Relaxed point defects in GeSr3O (Pnma)

Each is one defect in a periodic cell, named by the atoms that it adds and removes. Nearby atoms may have rearranged, and its site needn't be the most stable one. Unless it was free, the lattice is the bulk crystal's, which may come from another functional.

One interstitial Ge atom (Ge13O12Sr36, charge +2), loosely relaxed in r2SCAN+rVV10:
61
Lattice="7.1092 0 -7.1095 0 -10.06 0 -14.2183 0 -7.1095" pbc="T T T"
Ge -7.104 -7.633 -14.206
Sr -5.667 -4.928 -12.629
Sr -5.46 -0.302 -12.495
Sr -7.247 -7.605 -11.005
Ge -3.674 -2.52 -10.666
Ge -10.641 -7.667 -10.642
Ge -3.491 -7.551 -10.63
O -7.204 -5.083 -10.627
O -7.136 -0.057 -10.641
Sr 0.085 -2.505 -10.403
Sr -7.085 -2.572 -10.323
Sr 1.924 -5.354 -9.071
Sr -5.167 -9.7 -8.994
Sr -5.21 -5.295 -9.049
Sr 1.79 -9.784 -8.863
Sr -8.857 -9.929 -8.804
Sr -1.658 -9.764 -8.848
Sr -8.955 -5.501 -8.804
Sr -1.573 -5.207 -8.692
Sr -11.028 -2.631 -7.452
Sr 3.531 -2.543 -7.537
Sr -3.306 -2.454 -7.437
Ge -7.059 -7.586 -7.152
Ge 0.067 -7.529 -7.151
Ge -0.006 -2.48 -7.169
Ge -6.278 -1.824 -7.198
O -3.4 -9.946 -7.116
O -10.873 -5.192 -7.091
O 3.512 -5.053 -7.114
O -3.566 -4.975 -7.116
Ge -8.064 -3.151 -7.081
Ge 6.953 -2.567 -7.068
O -10.71 -0.1 -7.089
O 3.534 -0.025 -7.101
Sr -3.427 -7.48 -6.806
Sr -10.785 -7.649 -6.714
Sr 3.505 -7.563 -6.701
Sr -5.544 -4.801 -5.545
Sr 1.551 -4.756 -5.522
Sr -8.952 -0.32 -5.288
Sr -1.731 -0.276 -5.305
Sr 1.757 -0.328 -5.34
Sr 5.238 -0.337 -5.27
Sr -5.126 -9.977 -5.208
Sr 5.083 -4.74 -5.159
Sr -2.007 -4.773 -5.1
Sr -9.297 -4.959 -5.035
Sr -0.065 -7.569 -3.976
Sr -7.2 -7.529 -3.923
O -7.087 -10.048 -3.598
Ge -3.482 -7.556 -3.558
O -0.058 -5.062 -3.559
O -7.148 -5.029 -3.597
Ge -3.644 -2.461 -3.63
Ge 3.421 -2.555 -3.527
O -0.002 -0.026 -3.544
Sr -0.014 -2.551 -3.151
Sr 1.842 -5.443 -1.964
Sr 1.811 -9.791 -1.85
Sr -1.748 -9.793 -1.717
Sr -1.65 -5.372 -1.587

One interstitial Ge atom (Ge13O12Sr36, charge -2), relaxed in r2SCAN+rVV10:
61
Lattice="7.1092 0 -7.1095 0 -10.06 0 -14.2183 0 -7.1095" pbc="T T T"
Sr -5.572 -4.623 -12.686
Sr -5.56 -0.402 -12.677
Sr -9.094 -4.864 -12.188
Sr -9.094 -0.166 -12.191
Sr -6.935 -7.55 -11.07
Ge -3.542 -7.555 -10.663
Ge -10.561 -7.546 -10.682
O -7.099 -4.97 -10.725
O -7.107 -0.067 -10.729
O 0.013 -4.975 -10.579
Ge -3.611 -2.507 -10.628
O 0.012 -0.051 -10.598
Sr -0.389 -7.546 -10.362
Sr -7.258 -2.516 -10.244
Sr -4.997 -9.99 -9.224
Sr -4.99 -5.105 -9.232
Sr -12.188 -9.882 -9.114
Sr 1.997 -9.883 -9.129
Sr -12.195 -5.219 -9.115
Sr 1.995 -5.221 -9.118
Sr -1.544 -4.634 -8.657
Sr -1.551 -0.387 -8.669
Sr -8.573 -9.573 -8.582
Sr -8.574 -5.506 -8.563
Ge -6.228 -7.555 -8.003
Sr -10.439 -2.52 -7.52
Sr -3.165 -7.549 -7.278
Sr 3.531 -2.516 -7.302
Ge 6.952 -2.512 -7.17
O 3.559 -10.049 -7.11
Ge 0.13 -7.54 -7.094
O -10.751 -4.976 -7.12
O -3.493 -4.973 -7.117
O 3.558 -5.041 -7.107
O -10.732 -0.056 -7.12
O -3.489 -0.059 -7.11
Ge -7.193 -2.525 -7.03
Sr -3.966 -2.514 -6.965
Ge 0.052 -2.507 -7.003
Sr 3.584 -7.546 -6.878
Sr -10.966 -7.546 -6.711
Ge -7.984 -7.52 -6.219
Sr -5.637 -9.581 -5.644
Sr -5.652 -5.497 -5.643
Sr 1.571 -4.937 -5.538
Sr 1.571 -0.087 -5.542
Sr -9.147 -4.871 -5.073
Sr -2.032 -4.866 -5.122
Sr -9.127 -0.17 -5.092
Sr -2.023 -0.163 -5.121
Sr -0.086 -7.545 -3.753
Sr -6.708 -2.52 -3.757
O 0.005 -10.05 -3.557
Ge -3.488 -7.542 -3.614
O 0.001 -5.039 -3.558
Ge 3.433 -2.515 -3.634
Ge -3.493 -2.506 -3.479
Sr 0.056 -2.515 -3.366
Sr -1.566 -9.935 -1.57
Sr -1.573 -5.151 -1.572
Ge 0.003 -7.54 -0.092

One interstitial Ge atom (Ge13O12Sr36, charge +1, atomic moments summing to 0.4 μB), loosely relaxed in r2SCAN+rVV10:
61
Lattice="7.1092 0 -7.1095 0 -10.06 0 -14.2183 0 -7.1095" pbc="T T T"
Sr -5.606 -9.762 -12.645
Sr -5.592 -5.386 -12.63
Sr -6.808 -2.539 -10.874
Ge -3.513 -7.564 -10.718
O -7.162 -5.055 -10.669
O -0.03 -5.081 -10.678
Ge -3.596 -2.535 -10.669
O -7.158 -0.021 -10.664
Sr -7.531 -7.565 -10.572
Ge -10.759 -2.548 -10.544
Sr -0.101 -2.539 -10.308
Sr 1.944 -9.872 -9.093
Sr -5.127 -9.833 -9.093
Sr -5.144 -5.31 -9.078
Sr 1.923 -5.272 -9.081
Sr -1.553 -9.704 -8.667
Sr -1.575 -5.441 -8.684
Sr -8.767 -4.753 -8.687
Sr -8.734 -0.31 -8.66
Ge -6.154 -2.547 -7.737
Sr -3.182 -2.54 -7.476
Sr 3.522 -2.537 -7.451
Sr -10.35 -7.571 -7.193
Ge -7.056 -7.557 -7.2
O -10.764 -10.032 -7.098
O -3.5 -10.039 -7.112
Ge 0.124 -7.562 -7.079
Ge 7.03 -7.565 -7.136
O -10.766 -5.104 -7.095
O -3.501 -5.099 -7.111
O 3.517 -5.039 -7.114
Sr -11.174 -2.533 -7.059
Ge 0.001 -2.539 -7.097
Ge 6.934 -2.54 -7.056
O 3.517 -0.037 -7.111
Sr 3.51 -7.568 -6.818
Sr -3.662 -7.57 -6.708
Ge -8.132 -2.533 -6.517
Sr -5.528 -4.725 -5.552
Sr -5.531 -0.363 -5.556
Sr 1.582 -4.847 -5.501
Sr 1.563 -0.226 -5.522
Sr 5.106 -4.812 -5.16
Sr -1.978 -4.856 -5.132
Sr 5.087 -0.253 -5.132
Sr -1.989 -0.218 -5.117
Sr -9.23 -5.014 -5.045
Sr -9.236 -0.07 -5.028
Sr -6.998 -7.573 -3.98
Sr -0.057 -7.569 -3.843
Ge 3.508 -7.57 -3.558
Ge -3.69 -2.535 -3.607
O -7.132 -0.002 -3.567
Ge -3.484 -7.566 -3.517
O -0.036 -5.044 -3.548
O -0.033 -0.031 -3.547
Sr 0.023 -2.536 -3.244
Sr 1.932 -9.853 -1.975
Sr 1.91 -5.288 -1.954
Sr -1.626 -9.885 -1.577
Sr -1.647 -5.261 -1.6

One interstitial Ge atom (Ge13O12Sr36, charge -1, atomic moments summing to 0.4 μB), loosely relaxed in r2SCAN+rVV10:
61
Lattice="7.1092 0 -7.1095 0 -10.06 0 -14.2183 0 -7.1095" pbc="T T T"
Sr -5.557 -4.615 -12.668
Sr -5.556 -0.415 -12.677
Sr -9.085 -4.845 -12.211
Sr -9.09 -0.195 -12.217
Sr -6.966 -7.548 -11.099
Ge -10.546 -7.546 -10.669
Ge -3.542 -7.549 -10.663
O -7.104 -4.982 -10.706
O -7.11 -0.058 -10.722
O 0.015 -4.983 -10.594
Ge -3.611 -2.516 -10.632
O 0.011 -0.029 -10.615
Sr -0.38 -7.54 -10.333
Sr -7.253 -2.516 -10.25
Sr -4.997 -9.99 -9.225
Sr -5.025 -5.118 -9.201
Sr -12.202 -9.876 -9.115
Sr 1.997 -9.875 -9.116
Sr 1.981 -5.217 -9.088
Sr -1.562 -4.633 -8.672
Sr -1.544 -0.396 -8.668
Sr -8.628 -9.591 -8.648
Sr -8.646 -5.507 -8.631
Ge -6.26 -7.592 -7.976
Sr -10.462 -2.512 -7.505
Sr -3.128 -7.553 -7.252
Sr 3.515 -2.515 -7.303
Ge 6.962 -2.518 -7.164
O 3.56 -10.051 -7.112
Ge 0.131 -7.543 -7.096
O -10.739 -4.981 -7.124
O -3.519 -4.989 -7.116
O 3.558 -5.039 -7.104
O -3.494 -0.054 -7.111
O -10.711 -0.028 -7.117
Ge -7.197 -2.529 -7.031
Sr -3.967 -2.513 -6.97
Ge 0.053 -2.518 -7.002
Sr 3.602 -7.547 -6.873
Sr -10.989 -7.536 -6.723
Ge -7.944 -7.487 -6.253
Sr -5.576 -9.594 -5.595
Sr -5.582 -5.488 -5.564
Sr 1.582 -4.949 -5.525
Sr 1.575 -0.08 -5.54
Sr -9.133 -4.861 -5.091
Sr -2.001 -4.85 -5.137
Sr -9.112 -0.157 -5.102
Sr -2 -0.188 -5.128
Sr -0.104 -7.545 -3.75
Sr -6.717 -2.512 -3.74
O 0.005 -10.051 -3.558
Ge -3.503 -7.537 -3.628
O -0.001 -5.038 -3.557
Ge 3.455 -2.514 -3.616
Ge -3.512 -2.511 -3.498
Sr 0.076 -2.514 -3.365
Sr 1.996 -5.215 -1.995
Sr -1.569 -9.949 -1.575
Sr -1.586 -5.139 -1.581
Ge 0.009 -7.542 -0.1

One interstitial Sr atom (Ge12O12Sr37, charge +2), relaxed in r2SCAN+rVV10:
61
Lattice="7.1092 0 -7.1095 0 -10.06 0 -14.2183 0 -7.1095" pbc="T T T"
Sr -5.449 -4.75 -12.587
Sr -5.457 -0.27 -12.607
Sr -9.055 -4.924 -12.264
Sr -6.972 -7.546 -10.943
O -7.08 -5.014 -10.673
O -7.073 -0.013 -10.674
O 0.024 -10.034 -10.589
Ge -10.459 -7.54 -10.607
Ge -3.581 -7.543 -10.613
O 0.021 -5.054 -10.583
Ge -3.498 -2.516 -10.608
Sr -7.204 -2.511 -10.504
Sr -0.152 -2.512 -10.229
Sr -5.115 -10.039 -9.044
Sr 2.036 -10.033 -9.045
Sr -5.128 -5.071 -9.028
Sr 2.022 -5.066 -9.033
Sr -8.658 -9.836 -8.704
Sr -8.674 -5.249 -8.715
Sr -1.565 -9.725 -8.592
Sr -1.569 -5.357 -8.597
Sr -11.572 -2.515 -8.114
Ge -6.714 -2.493 -7.375
Sr -3.342 -2.515 -7.335
Sr 3.707 -2.515 -7.345
O -3.556 -10.032 -7.059
O 3.578 -10.039 -7.091
Ge -13.991 -7.544 -7.11
Ge 0.152 -7.536 -7.13
O -3.562 -5.053 -7.058
O 3.578 -5.046 -7.088
O -10.599 -4.732 -7.116
Ge -0.092 -2.52 -7.062
Ge 6.9 -2.521 -7.079
O -10.583 -0.299 -7.118
Sr -10.77 -7.543 -6.906
Ge -7.152 -7.529 -6.939
Sr -3.83 -7.543 -6.786
Sr 3.354 -7.541 -6.805
Sr -9.425 -2.521 -6.294
Sr -5.532 -4.668 -5.47
Sr 1.584 -4.711 -5.51
Sr -5.52 -0.352 -5.472
Sr 1.574 -0.315 -5.531
Sr -2.026 -4.898 -5.098
Sr -2.027 -0.13 -5.095
Sr 5.146 -0.1 -5.147
Sr -9.003 -9.721 -4.963
Sr -8.994 -5.383 -4.97
Sr -0.111 -7.544 -4.016
Ge 3.449 -2.506 -3.835
O -0.009 -10.024 -3.562
Sr -6.664 -7.545 -3.62
O -0.014 -5.062 -3.552
Ge -3.636 -2.513 -3.551
Ge -3.422 -7.545 -3.48
Sr -0.222 -2.51 -3.32
Sr 1.938 -9.646 -2.095
Sr 1.917 -5.455 -2.074
Sr -1.548 -9.744 -1.535
Sr -1.565 -5.354 -1.545

One interstitial Sr atom (Ge12O12Sr37, charge +1, atomic moments summing to 0.3 μB), relaxed in r2SCAN+rVV10:
61
Lattice="7.1092 0 -7.1095 0 -10.06 0 -14.2183 0 -7.1095" pbc="T T T"
Sr -5.445 -4.622 -12.613
Sr -5.461 -0.403 -12.63
Sr -9.027 -5.019 -12.274
Sr -9.044 -0.011 -12.27
Sr -6.852 -7.543 -10.939
O -7.079 -5.009 -10.664
O -7.073 -0.013 -10.661
O 0.022 -10.03 -10.57
Ge -10.492 -7.55 -10.618
O 0.018 -5.048 -10.573
Ge -3.542 -7.532 -10.545
Sr -7.358 -2.507 -10.46
Ge -3.472 -2.517 -10.516
Sr -0.197 -2.51 -10.245
Sr -5.111 -0.058 -9.063
Sr -5.118 -4.979 -9.05
Sr 2.006 -4.996 -9.019
Sr 2.025 -0.038 -9.035
Sr -8.662 -9.794 -8.678
Sr -8.666 -5.293 -8.679
Sr -1.575 -9.732 -8.586
Sr -1.587 -5.35 -8.604
Sr -11.396 -2.564 -8.302
Ge -6.771 -2.509 -7.302
Sr -3.343 -2.515 -7.27
Sr 3.805 -2.515 -7.316
O -3.568 -10.034 -7.051
O 3.589 -10.034 -7.107
Ge -14.045 -7.545 -7.091
Ge 0.141 -7.531 -7.137
O 3.589 -5.052 -7.102
O -10.611 -4.814 -7.127
Ge -0.091 -2.523 -7.071
O -10.601 -0.191 -7.103
O -3.569 -5.049 -7.049
Ge -7.156 -7.536 -6.9
Sr 3.324 -7.542 -6.857
Sr -10.837 -7.553 -6.848
Sr -3.877 -7.54 -6.846
Sr -9.519 -2.476 -6.261
Sr -5.531 -4.678 -5.457
Sr 1.608 -4.692 -5.498
Sr -5.535 -0.341 -5.464
Sr 1.595 -0.337 -5.522
Sr -2.016 -4.942 -5.106
Sr -2.027 -0.097 -5.096
Sr -8.989 -9.679 -4.962
Sr -8.982 -5.376 -4.991
Sr -0.061 -7.552 -4.028
Ge 3.468 -2.501 -3.99
O -0.006 -10.022 -3.568
Sr -6.651 -7.54 -3.558
O -0.012 -5.079 -3.563
Ge -3.626 -2.514 -3.564
Ge -3.424 -7.544 -3.479
Sr -0.232 -2.516 -3.327
Sr 1.919 -9.668 -2.044
Sr 1.886 -5.482 -2.031
Sr -1.561 -9.736 -1.563
Sr -1.576 -5.361 -1.574
Ge -0.135 -2.514 -0.076

O in place of one Ge atom (Ge11O13Sr36, charge +2), relaxed in r2SCAN+rVV10:
60
Lattice="7.1092 0 -7.1095 0 -10.06 0 -14.2183 0 -7.1095" pbc="T T T"
Sr -5.563 -4.627 -12.669
Sr -5.573 -0.407 -12.671
Sr -9.091 -4.783 -12.175
Sr -9.11 -0.244 -12.17
Sr -7.022 -7.549 -11.191
Ge -3.709 -2.512 -10.688
O -7.099 -10.025 -10.576
Ge -10.421 -7.54 -10.578
O -7.096 -5.062 -10.578
Ge -3.54 -7.553 -10.488
Sr 0.103 -2.515 -10.273
Sr -7.322 -2.51 -10.175
Sr -5.038 -10.034 -9.166
Sr -5.038 -5.048 -9.174
Sr -12.197 -9.771 -9.089
Sr 1.953 -9.642 -9.104
Sr 1.941 -5.455 -9.088
Sr -12.207 -5.326 -9.085
Sr -1.505 -9.72 -8.77
Sr -1.512 -5.371 -8.776
Sr -8.623 -9.441 -8.48
Sr -8.623 -5.654 -8.486
Sr -10.55 -2.517 -7.637
Sr -3.277 -2.511 -7.497
Sr 3.561 -2.513 -7.494
Ge -14.134 -7.538 -7.184
O -3.509 -5.025 -7.15
O -3.513 -10.059 -7.146
O 3.544 -10.027 -7.118
Ge 0.116 -7.546 -7.077
O 3.541 -5.059 -7.118
O -10.653 -5.009 -7.094
Ge -0.067 -2.516 -7.14
Ge 6.911 -2.514 -7.091
O -10.653 -0.022 -7.095
Ge -7.193 -2.52 -7.005
O -8.338 -7.551 -6.781
Sr -3.355 -7.544 -6.841
Sr 3.549 -7.543 -6.666
Sr -10.801 -7.543 -6.566
Sr 1.592 -0.29 -5.554
Sr 1.612 -4.733 -5.536
Sr -5.313 -4.606 -5.417
Sr -5.326 -0.421 -5.43
Sr -1.86 -4.766 -5.167
Sr -9.107 -4.623 -5.155
Sr -9.121 -0.407 -5.148
Sr -1.879 -0.256 -5.149
Sr -7.348 -7.545 -4.451
Sr -0.028 -7.544 -3.869
O -7.107 -9.998 -3.689
Ge -3.468 -7.543 -3.69
O -7.107 -5.085 -3.682
Ge -3.634 -2.513 -3.601
Ge 3.388 -2.512 -3.643
O 0.025 -10.055 -3.55
O 0.028 -5.03 -3.548
Sr 0.087 -2.512 -3.153
Sr -1.583 -9.826 -1.567
Sr -1.596 -5.258 -1.578

O in place of one Ge atom (Ge11O13Sr36, charge +1, atomic moments summing to 0.2 μB), loosely relaxed in r2SCAN+rVV10:
60
Lattice="7.1092 0 -7.1095 0 -10.06 0 -14.2183 0 -7.1095" pbc="T T T"
Sr -5.581 -4.615 -12.674
Sr -5.586 -0.414 -12.673
Sr -9.086 -4.783 -12.17
Sr -9.104 -0.243 -12.167
Sr -7.021 -7.548 -11.175
Ge -3.721 -2.511 -10.708
O -7.097 -10.03 -10.59
Ge -10.421 -7.543 -10.574
O -7.092 -5.055 -10.59
Ge -3.47 -7.553 -10.51
Sr 0.101 -2.516 -10.282
Sr -7.279 -2.511 -10.147
Sr -5.03 -9.973 -9.166
Sr -5.031 -5.112 -9.173
Sr -12.191 -9.785 -9.089
Sr 1.962 -9.632 -9.132
Sr 1.946 -5.454 -9.117
Sr -12.203 -5.305 -9.083
Sr -1.494 -9.665 -8.773
Sr -1.5 -5.427 -8.779
Sr -8.61 -9.411 -8.438
Sr -8.604 -5.691 -8.433
Sr -10.537 -2.518 -7.642
Sr -3.261 -2.514 -7.534
Sr 3.571 -2.514 -7.494
Ge -14.149 -7.536 -7.16
O -3.48 -5.019 -7.155
O -3.484 -0.009 -7.152
O 3.542 -10.03 -7.124
Ge 0.164 -7.548 -7.073
O 3.54 -5.056 -7.124
O -10.672 -4.999 -7.087
Ge -0.054 -2.513 -7.144
Ge 6.91 -2.511 -7.097
O -10.674 -0.034 -7.09
Ge -7.238 -2.516 -6.976
Sr -3.434 -7.545 -6.803
O -8.506 -7.563 -6.734
Sr 3.58 -7.542 -6.676
Sr -10.886 -7.544 -6.541
Sr 1.598 -0.274 -5.554
Sr 1.615 -4.745 -5.541
Sr -5.333 -0.434 -5.455
Sr -5.321 -4.591 -5.448
Sr -1.86 -4.782 -5.181
Sr -1.877 -0.236 -5.166
Sr -9.139 -4.659 -5.125
Sr -9.15 -0.365 -5.124
Sr -7.332 -7.549 -4.558
Sr -0.028 -7.545 -3.869
O -7.095 -10.002 -3.701
O -7.096 -5.084 -3.693
Ge -3.422 -7.542 -3.638
Ge -3.617 -2.515 -3.607
Ge 3.388 -2.513 -3.649
O 0.029 -10.058 -3.547
O 0.033 -5.029 -3.549
Sr 0.099 -2.514 -3.152
Sr -1.576 -9.817 -1.554
Sr -1.59 -5.263 -1.571

O in place of one Sr atom (Ge12O13Sr35, charge -2), loosely relaxed in r2SCAN+rVV10:
60
Lattice="7.1092 0 -7.1095 0 -10.06 0 -14.2183 0 -7.1095" pbc="T T T"
Sr -5.442 -4.767 -12.572
Sr -5.357 -0.153 -12.337
Sr -8.966 -4.708 -12.246
O -7.458 -0.098 -10.884
Sr -7.003 -7.587 -10.844
Ge -3.391 -7.454 -10.689
Ge -3.522 -2.622 -10.704
Ge -10.525 -7.527 -10.596
O -7.046 -4.983 -10.621
O 0.04 -5.036 -10.623
Sr 0.079 -2.518 -10.28
Sr -6.762 -2.381 -10.124
O -6.293 -9.866 -9.965
Sr 1.901 -9.756 -9.087
Sr -12.207 -9.78 -9.011
Sr 1.927 -5.368 -9.025
Sr -12.294 -5.335 -9.031
Sr -5.135 -5.302 -9.041
Sr -1.896 -9.789 -8.824
Sr -1.628 -5.267 -8.73
Sr -8.716 -5.202 -8.734
Sr -8.463 -9.765 -8.588
Sr 3.562 -2.536 -7.55
Sr -10.66 -2.489 -7.466
Sr -3.608 -2.431 -7.53
Ge 0.084 -7.573 -7.153
O -10.601 -10.05 -7.066
Ge -14.109 -7.517 -7.065
O -10.677 -5.003 -7.137
O -3.568 -5.023 -7.115
O 3.578 -5.039 -7.091
Ge -0.121 -2.55 -7.085
Ge 7.037 -2.482 -7.065
O 3.503 -0.014 -7.124
Ge -7.094 -7.355 -7.033
Ge -7.268 -2.568 -7.005
O -3.48 -0.023 -6.957
Sr -3.757 -7.626 -6.894
Sr -10.594 -7.527 -6.758
Sr 3.53 -7.543 -6.651
Sr -5.571 -0.22 -5.68
Sr -5.484 -4.789 -5.477
Sr 1.645 -4.736 -5.465
Sr 1.522 -0.287 -5.534
Sr -8.984 -4.815 -5.208
Sr -1.955 -4.795 -5.2
Sr 5.007 -0.368 -5.192
Sr -9.026 -0.345 -5.155
Sr -1.983 -0.265 -5.112
Sr -0.033 -7.557 -3.954
Sr -7.207 -7.554 -3.91
Ge -3.418 -7.536 -3.562
O -0.01 -5.049 -3.554
Ge 3.35 -2.571 -3.568
Ge -3.667 -2.542 -3.579
O -7.128 -0.008 -3.575
O 0.015 -10.052 -3.514
Sr 0.018 -2.517 -3.15
Sr -1.587 -9.757 -1.569
Sr -1.62 -5.337 -1.616

O in place of one Sr atom (Ge12O13Sr35, charge -4), relaxed in r2SCAN+rVV10:
60
Lattice="7.1092 0 -7.1095 0 -10.06 0 -14.2183 0 -7.1095" pbc="T T T"
Sr -5.751 -0.215 -12.872
Sr -5.521 -4.848 -12.503
Sr -8.898 -4.912 -12.191
O -7.288 -0.049 -11.113
O -0.107 -10.046 -10.675
Ge -3.49 -2.652 -10.663
Ge -3.298 -7.415 -10.635
O 0.059 -5.031 -10.63
O -7.031 -4.928 -10.581
Sr -0.009 -2.474 -10.539
Sr -6.274 -8.228 -10.068
Sr -6.531 -1.983 -9.914
Sr 1.959 -9.956 -9.27
Sr -5.152 -5.104 -9.061
Sr 1.918 -5.16 -9.027
Sr -1.774 -9.745 -8.773
Sr -8.686 -5.179 -8.784
Sr -1.61 -5.246 -8.773
Sr -8.602 -9.86 -8.643
O -6.238 -0.031 -8.611
Sr -10.613 -2.549 -7.387
Sr 3.701 -2.522 -7.382
Sr -3.421 -2.409 -7.441
Ge -0.08 -2.592 -7.17
O 3.483 -0.002 -7.202
Ge 0.079 -7.523 -7.147
O -10.739 -5.047 -7.12
O -3.546 -5.002 -7.107
O 3.586 -5.037 -7.093
O -10.686 0.001 -7.135
O -3.395 -10.039 -6.97
Ge -7.195 -7.24 -6.958
Sr -3.691 -7.57 -6.9
Sr 3.419 -7.543 -6.867
Ge -7.46 -2.741 -6.87
Sr -10.681 -7.536 -6.842
Sr -5.806 -0.124 -6.376
Sr 1.439 -0.253 -5.689
Sr -5.515 -4.762 -5.51
Sr 1.696 -4.764 -5.445
Sr -9.025 -4.939 -5.203
Sr -1.929 -4.857 -5.22
Sr 4.94 -0.097 -5.069
Sr -9.242 -0.197 -5.048
Sr -2.121 -0.154 -5.01
Sr -7.036 -7.575 -3.863
Sr 0.035 -7.541 -3.901
O -0.011 -10.055 -3.59
Ge 3.516 -7.488 -3.583
O -0.016 -5.033 -3.602
Ge 3.348 -2.532 -3.617
Ge -3.444 -7.496 -3.526
Ge -3.591 -2.593 -3.524
Sr -0.033 -2.513 -3.304
Sr 2.034 -9.867 -2.092
Sr 1.881 -5.231 -1.898
Sr -1.57 -9.794 -1.571
Sr -1.634 -5.291 -1.644
Ge 0.085 -7.529 -0.107
Ge -0.084 -2.619 -0.126

O in place of one Sr atom (Ge12O13Sr35, charge -1, atomic moments summing to 0.3 μB), loosely relaxed in r2SCAN+rVV10:
60
Lattice="7.1092 0 -7.1095 0 -10.06 0 -14.2183 0 -7.1095" pbc="T T T"
Sr -5.478 -4.747 -12.581
Sr -5.347 -0.173 -12.355
Sr -8.955 -4.718 -12.24
O -7.375 -0.154 -10.967
Sr -6.971 -7.622 -10.83
Ge -3.393 -7.452 -10.713
Ge -3.527 -2.614 -10.707
Ge -10.524 -7.553 -10.585
O -7.04 -4.969 -10.606
Sr 0.053 -2.514 -10.33
Sr -6.725 -2.327 -10.051
O -6.387 -9.717 -9.687
Sr 1.906 -9.802 -9.118
Sr -5.12 -5.263 -9.055
Sr -12.258 -9.813 -9.005
Sr -12.286 -5.303 -9.036
Sr 1.942 -5.323 -9.038
Sr -1.871 -9.81 -8.829
Sr -8.719 -5.177 -8.754
Sr -8.572 -9.788 -8.67
Sr -1.595 -5.261 -8.718
Sr -10.678 -2.506 -7.464
Sr 3.578 -2.535 -7.538
Sr -3.539 -2.443 -7.514
Ge 0.093 -7.579 -7.163
Ge -14.101 -7.516 -7.07
O -10.676 -5.018 -7.12
O -3.556 -5.028 -7.121
O 3.571 -5.036 -7.088
Ge -0.11 -2.552 -7.108
Ge 7.03 -2.468 -7.075
O -10.637 -0.003 -7.066
O 3.487 -0.009 -7.142
Ge -7.075 -7.412 -7.041
Ge -7.309 -2.628 -6.961
O -3.467 -0.024 -6.967
Sr -3.708 -7.621 -6.872
Sr -10.664 -7.535 -6.786
Sr 3.531 -7.539 -6.673
Sr -5.59 -0.221 -5.75
Sr -5.456 -4.77 -5.471
Sr 1.642 -4.724 -5.461
Sr 1.511 -0.299 -5.545
Sr -9.003 -4.816 -5.194
Sr -1.947 -4.81 -5.193
Sr 5 -0.371 -5.201
Sr -9.031 -0.327 -5.171
Sr -1.998 -0.255 -5.099
Sr -7.142 -7.562 -3.871
Sr -0.013 -7.55 -3.948
Ge -3.425 -7.536 -3.552
Ge 3.354 -2.562 -3.572
Ge -3.662 -2.547 -3.581
O -7.129 -0.006 -3.603
O 0.003 -10.049 -3.519
O -7.065 -5.045 -3.532
O -0.012 -5.045 -3.549
Sr 0.008 -2.514 -3.163
Sr -1.589 -9.754 -1.557
Sr -1.61 -5.34 -1.591

Ge in place of one O atom (Ge13O11Sr36, charge -2), relaxed in r2SCAN+rVV10:
60
Lattice="7.1092 0 -7.1095 0 -10.06 0 -14.2183 0 -7.1095" pbc="T T T"
Sr -5.637 -0.586 -12.987
Sr -5.471 -4.566 -12.598
Sr -7.362 -7.385 -11.496
Ge -7.108 -10.059 -10.665
O -7.11 -5.029 -10.664
Ge -3.176 -7.435 -10.619
O 0.066 -5.03 -10.623
Ge -3.568 -2.638 -10.604
O 0.002 -0.003 -10.646
Sr 0.035 -2.525 -10.33
Sr -6.86 -2.672 -9.831
Sr 2.025 -9.792 -9.163
Sr -4.818 -9.564 -9.137
Sr -5.123 -5.502 -9.084
Sr 1.938 -5.338 -9.049
Sr -8.745 -5.493 -8.727
Sr -1.598 -5.254 -8.729
Sr -1.467 -9.801 -8.595
Sr -8.576 -9.472 -8.339
Sr -10.393 -2.509 -7.622
Sr 3.513 -2.539 -7.587
Sr -3.501 -2.507 -7.463
O 3.481 -0.018 -7.188
O -10.662 -10.057 -7.109
Ge 0.141 -7.52 -7.122
O -10.662 -5.029 -7.108
O -3.527 -5.032 -7.099
O 3.528 -5.023 -7.121
Ge -0.141 -2.537 -7.094
O -3.478 -10.039 -7.029
Ge -6.825 -7.362 -6.961
Sr 3.5 -7.549 -6.758
Ge -7.282 -2.533 -6.795
Sr -10.93 -7.548 -6.594
Sr -3.512 -7.516 -6.63
Sr 1.468 -0.256 -5.624
Sr -5.58 -0.237 -5.586
Sr 1.601 -4.802 -5.489
Sr -5.47 -4.738 -5.485
Sr -8.987 -4.824 -5.182
Sr -1.937 -4.718 -5.17
Sr 5.123 -4.555 -5.135
Sr 4.817 -0.492 -5.077
Sr -2.025 -0.264 -5.05
Sr -9.184 -0.305 -5.006
Sr -7.124 -7.545 -3.875
Sr -0.033 -7.532 -3.887
O 0.002 -10.054 -3.572
Ge 3.568 -7.418 -3.616
O -0.063 -5.026 -3.595
Ge 3.178 -2.622 -3.601
Ge -3.699 -2.512 -3.62
Ge -3.409 -7.545 -3.486
Sr 0.019 -2.512 -3.232
Sr 2.079 -9.752 -2.101
Sr 1.883 -5.233 -1.927
Sr -1.638 -5.317 -1.625
Sr -1.529 -9.82 -1.527
Ge 0.175 -7.523 -0.31
Ge -0.281 -2.692 -0.146
